Relaxed structures: Zn0.4375Cd0.5625Se/Zn0.1875Cd0.25Mg0.5625S0.625Se0.375 on InP(001)

Each layer is strained to the substrate's lattice, and an alloy is one quasirandom cell.

Bulk Zn0.1875Cd0.25Mg0.5625S0.625Se0.375, strained in its (001) plane (4 Cd, 9 Mg, 10 S, 6 Se and 3 Zn atoms), relaxed in r2SCAN+rVV10:
32
Lattice="8.3226 0 0 0 8.3226 0 0 0 11.0952" pbc="T T T"
Mg 8.213 4.221 0.691
Mg 0.005 8.262 0.696
Mg 4.108 0 0.758
Zn 4.252 4.164 0.767
Se 2.125 4.233 2.023
S 6.195 4.159 2.103
S 2.059 8.26 2.089
Se 6.227 8.3 2.174
Cd 2.125 2.064 3.521
Mg 6.234 2.154 3.51
Mg 6.214 6.136 3.536
Mg 2.132 6.293 3.581
S 8.264 2.041 4.84
S 8.303 6.279 4.816
S 4.205 6.165 4.945
S 4.246 2.154 4.952
Mg 4.274 0.001 6.188
Mg 8.208 0.003 6.181
Zn 4.203 4.152 6.23
Cd 8.29 4.157 6.233
S 2.199 4.174 7.457
Se 2.079 8.306 7.475
S 6.133 4.111 7.625
S 6.238 0.061 7.653
Zn 6.213 2.101 8.903
Mg 6.261 6.241 8.922
Cd 2.113 2.149 8.965
Cd 2.054 6.168 9.015
Se 4.285 2.144 10.448
Se 8.201 2.092 10.362
S 8.233 6.233 10.39
Se 4.236 6.183 10.472

A superlattice of the two layers (19 Cd, 15 Mg, 16 S, 32 Se and 14 Zn atoms), relaxed in r2SCAN:
96
Lattice="8.3226 0 0 0 8.3226 0 0 0 34.4684" pbc="T T T"
Zn 0.016 0.007 0.639
Cd 4.148 0.005 0.655
Zn 0.028 4.144 0.687
Cd 4.107 4.147 0.713
Se 1.969 0.096 2.139
Se 6.351 4.166 2.105
Se 6.356 8.304 2.066
Se 1.944 4.058 2.221
Zn 2.003 2.045 3.643
Cd 6.287 2.056 3.682
Cd 2.026 6.271 3.673
Cd 6.308 6.254 3.704
Se 4.022 2.068 5.05
Se 0.117 1.954 5.213
Se 4.158 6.233 5.213
Se 0.013 6.347 5.369
Cd 0.036 4.102 6.736
Zn 0.037 0.035 6.758
Cd 4.108 0.044 6.76
Cd 4.095 4.095 6.752
Se 6.356 0.119 8.17
Se 1.95 -0.001 8.304
Se 6.244 4.045 8.282
Se 2.049 4.159 8.416
Zn 2.016 2.051 9.696
Zn 6.319 2.05 9.684
Zn 2.01 6.269 9.706
Cd 6.32 6.276 9.699
Se 4.167 2.036 10.903
Se 4.048 6.265 11.041
Se 0.006 2.064 11.153
Se 0.123 6.255 11.288
Cd 4.118 4.101 12.531
Zn 0.045 0.042 12.614
Cd 4.103 0.045 12.608
Zn 0.032 4.118 12.566
Se 6.341 0.014 13.988
Se 6.339 4.141 13.954
Se 1.975 4.024 14.078
Se 1.974 0.128 14.154
Zn 2.045 2.113 15.625
Cd 6.267 2.085 15.614
Cd 2.049 6.204 15.56
Cd 6.273 6.231 15.554
Se 0.106 2.07 17.131
Se 4.051 2.145 17.076
Se 4.165 6.185 17.134
Se 8.316 6.25 17.196
Mg 4.071 0.011 18.531
Zn 4.19 4.158 18.526
Mg 8.271 4.147 18.596
Mg 0.075 0.008 18.651
S 6.152 4.149 19.87
Se 2.152 4.229 19.926
Se 6.19 0.019 19.958
S 2.118 8.25 20.002
Mg 6.18 2.177 21.326
Mg 6.192 6.155 21.308
Cd 2.139 2.058 21.413
Mg 2.127 6.277 21.465
S 8.266 6.286 22.63
S 8.225 2.05 22.652
S 4.257 2.165 22.83
S 4.225 6.178 22.782
Mg 4.281 0.005 24.035
Mg 8.196 0.014 24.001
Zn 4.209 4.178 24.087
Cd 8.276 4.163 24.062
S 2.194 4.18 25.292
Se 2.074 8.312 25.297
S 6.242 0.059 25.49
S 6.134 4.121 25.478
Zn 6.214 2.1 26.74
Cd 2.142 2.15 26.81
Mg 6.27 6.248 26.764
Cd 2.089 6.178 26.854
Se 8.21 2.098 28.179
S 8.247 6.228 28.195
Se 4.306 2.138 28.319
Se 4.263 6.202 28.336
Mg 8.21 4.228 29.591
Mg 0.023 8.255 29.568
Zn 4.3 4.177 29.727
Mg 4.159 0.002 29.758
Se 2.108 4.227 30.902
S 2.033 8.247 30.973
S 6.248 4.185 31.081
Se 6.32 8.299 31.125
Cd 2.015 2.053 32.385
Mg 2.045 6.278 32.443
Mg 6.295 2.15 32.462
Mg 6.289 6.172 32.541
S 4.197 2.093 33.692
S 4.132 6.222 33.704
S 8.287 2.096 33.911
S 0.046 6.217 33.906
